Relaxed surfaces of AgSnCuZnTe4 (I-4)

Miller indices refer to the conventional cell with roughly a = 6.3 Å, c = 12.4 Å. A slab's termination, or an adsorbate's site, needn't be the most stable one. Unless it was free, the lattice is the bulk crystal's, which may come from another functional.

A (101) slab (3 Ag, 3 Cu, 3 Sn, 12 Te and 3 Zn atoms), relaxed in r2SCAN with the first 11 atoms held:
24
Lattice="6.2681 0 0 -3.1341 6.9384 0 0 0 30.5802" pbc="T T F"
Te 1.542 6.302 12.196
Ag 3.134 4.107 12.792
Te 1.61 1.881 13.45
Cu 0 6.869 14.19
Te -1.542 4.926 14.915
Sn 0 2.691 15.588
Te 4.658 0.488 16.201
Zn 3.134 5.453 16.986
Te 1.542 3.471 17.788
Ag 3.134 1.276 18.385
Te -1.524 5.988 19.042
Te 1.179 4.548 7.58
Ag 3.09 6.224 8.147
Cu 2.773 3.234 9
Te 1.673 0.877 9.321
Sn 0.052 5.514 9.966
Te 4.678 3.334 10.618
Zn 0.023 1.313 11.415
Cu 0.085 4.126 19.843
Te 4.842 2.093 20.405
Sn 3.153 6.745 21.239
Zn 2.74 2.413 21.89
Te 1.444 4.662 21.942
Te 1.665 0.545 23.27

A (100) slab (4 Ag, 4 Cu, 4 Sn, 16 Te and 4 Zn atoms), relaxed in r2SCAN:
32
Lattice="6.2681 0 0 0 12.3805 0 0 0 27.0226" pbc="T T F"
Te 4.223 3.861 7.023
Te 2.01 2.121 7.291
Sn 3.698 12.309 8.408
Zn 6.134 3.078 8.84
Ag 3.677 5.599 8.985
Cu 0.104 9.396 9.87
Te 4.577 7.817 10.334
Te 1.819 11.046 10.311
Te 1.482 4.619 10.356
Te 4.696 1.633 10.474
Cu 3.088 3.172 11.796
Ag 0.054 0.018 12.003
Sn 6.247 6.271 12.026
Zn 3.083 9.426 11.95
Te 1.616 1.824 13.451
Te 4.597 4.514 13.451
Te 1.518 8.014 13.572
Te 4.805 10.704 13.572
Sn 3.155 0.08 14.996
Ag 3.08 6.209 15.019
Zn 0.051 3.236 15.072
Cu 0.047 9.362 15.227
Te 4.707 7.823 16.549
Te 4.825 1.627 16.689
Te 1.315 4.856 16.712
Te 1.652 10.809 16.667
Cu 3.03 3.205 17.153
Ag 5.726 11.789 18.037
Zn 3.268 9.268 18.183
Sn 5.704 6.119 18.615
Te 1.124 8.311 19.732
Te 5.179 10.051 20

A (101) slab (6 Ag, 6 Cu, 6 Sn, 24 Te and 6 Zn atoms), relaxed in r2SCAN with the first 22 atoms held:
48
Lattice="7.6134 0 0 -2.4529 11.4248 0 0 0 31.1768" pbc="T T F"
Te 0.076 1.713 12.196
Te 2.656 7.425 12.196
Ag 5.033 1.166 12.792
Ag 0 6.878 12.792
Te 3.632 3.471 13.45
Te -1.401 9.183 13.45
Cu 1.226 2.885 14.19
Cu 3.807 8.597 14.19
Te 0.091 5.09 14.915
Te 2.671 10.803 14.915
Sn 5.033 4.604 15.588
Sn 0 10.317 15.588
Te 1.107 1.267 16.201
Te 3.688 6.979 16.201
Zn 6.26 0.612 16.986
Zn 1.226 6.324 16.986
Te 5.109 2.878 17.788
Te 0.076 8.59 17.788
Ag 2.453 2.331 18.385
Ag 5.033 8.043 18.385
Te 1.051 4.636 19.042
Te 3.632 10.349 19.042
Te 6.159 2.682 7.747
Te 1.352 7.97 7.749
Ag 7.115 0.303 8.182
Cu -0.64 7.537 9.142
Cu 4.156 2.07 9.192
Te 2.626 4.071 9.193
Te 5.307 9.488 9.37
Sn 2.543 9.054 9.898
Sn 0.029 3.445 9.966
Te 3.703 0.057 10.629
Te 6.225 5.74 10.714
Zn 3.696 5.15 11.327
Zn -1.23 10.893 11.362
Cu 6.307 3.947 19.832
Cu 1.282 9.682 19.769
Te 2.556 0.465 20.447
Te 5.038 6.188 20.48
Sn 7.455 0.206 21.139
Sn 2.374 5.641 21.247
Te 0.981 8.043 21.764
Zn 3.689 2.226 21.954
Te 6.255 2.558 22.008
Zn -1.647 7.935 22.081
Ag 2.884 9.188 23.121
Te 2.417 3.948 23.375
Te 5.331 9.999 23.482

A (112) slab (3 Ag, 3 Cu, 3 Sn, 12 Te and 3 Zn atoms), relaxed in r2SCAN with the first 8 atoms held:
24
Lattice="7.6134 0 0 0 8.8645 0 0 0 22.63" pbc="T T F"
Te 1.107 6.661 10.804
Te 1.051 2.203 10.882
Te 5.109 0.048 11.018
Te 5.124 4.384 10.997
Ag 2.453 0 11.826
Cu 6.26 2.216 11.826
Sn 2.453 4.432 11.826
Zn 6.26 6.648 11.826
Te 3.709 2.226 7.207
Te 3.618 6.633 7.235
Te 0.092 8.829 7.346
Te 0.11 4.508 7.388
Zn 1.23 2.269 8.181
Ag 5.098 4.464 8.172
Cu 1.224 6.647 8.206
Sn 5.017 8.837 8.204
Te 6.151 2.017 14.409
Te 6.125 6.68 14.472
Te 2.498 4.415 14.683
Te 2.263 8.746 14.665
Zn 3.622 2.047 14.758
Ag 7.402 4.347 14.84
Cu 3.654 6.673 14.771
Sn 7.298 8.792 16.04

A (110) slab (3 Ag, 3 Cu, 3 Sn, 12 Te and 3 Zn atoms), relaxed in r2SCAN with the first 8 atoms held:
24
Lattice="7.6134 0 0 -2.4529 7.2075 0 0 0 25.5417" pbc="T T F"
Te 2.505 6.4 11.632
Ag 0 0 11.68
Te -0.091 2.775 11.728
Sn 2.58 3.604 11.68
Zn 3.807 0 13.896
Te 3.982 2.659 13.909
Cu -1.226 3.604 13.896
Te -1.107 6.185 13.884
Te -0.218 2.803 7.135
Te 2.274 6.529 7.195
Sn 7.386 0.021 7.286
Ag 2.171 3.904 7.86
Zn -1.211 3.571 9.446
Te -1.12 6.258 9.437
Te 3.915 2.55 9.459
Cu 1.284 7.148 9.483
Te 0.064 2.828 15.982
Sn 7.578 0.038 16.11
Te 2.499 6.265 16.098
Ag 2.84 3.421 16.411
Cu 3.478 0.367 17.684
Zn 5.935 3.746 17.718
Te -1.122 6.302 18.316
Te 3.952 2.581 18.75
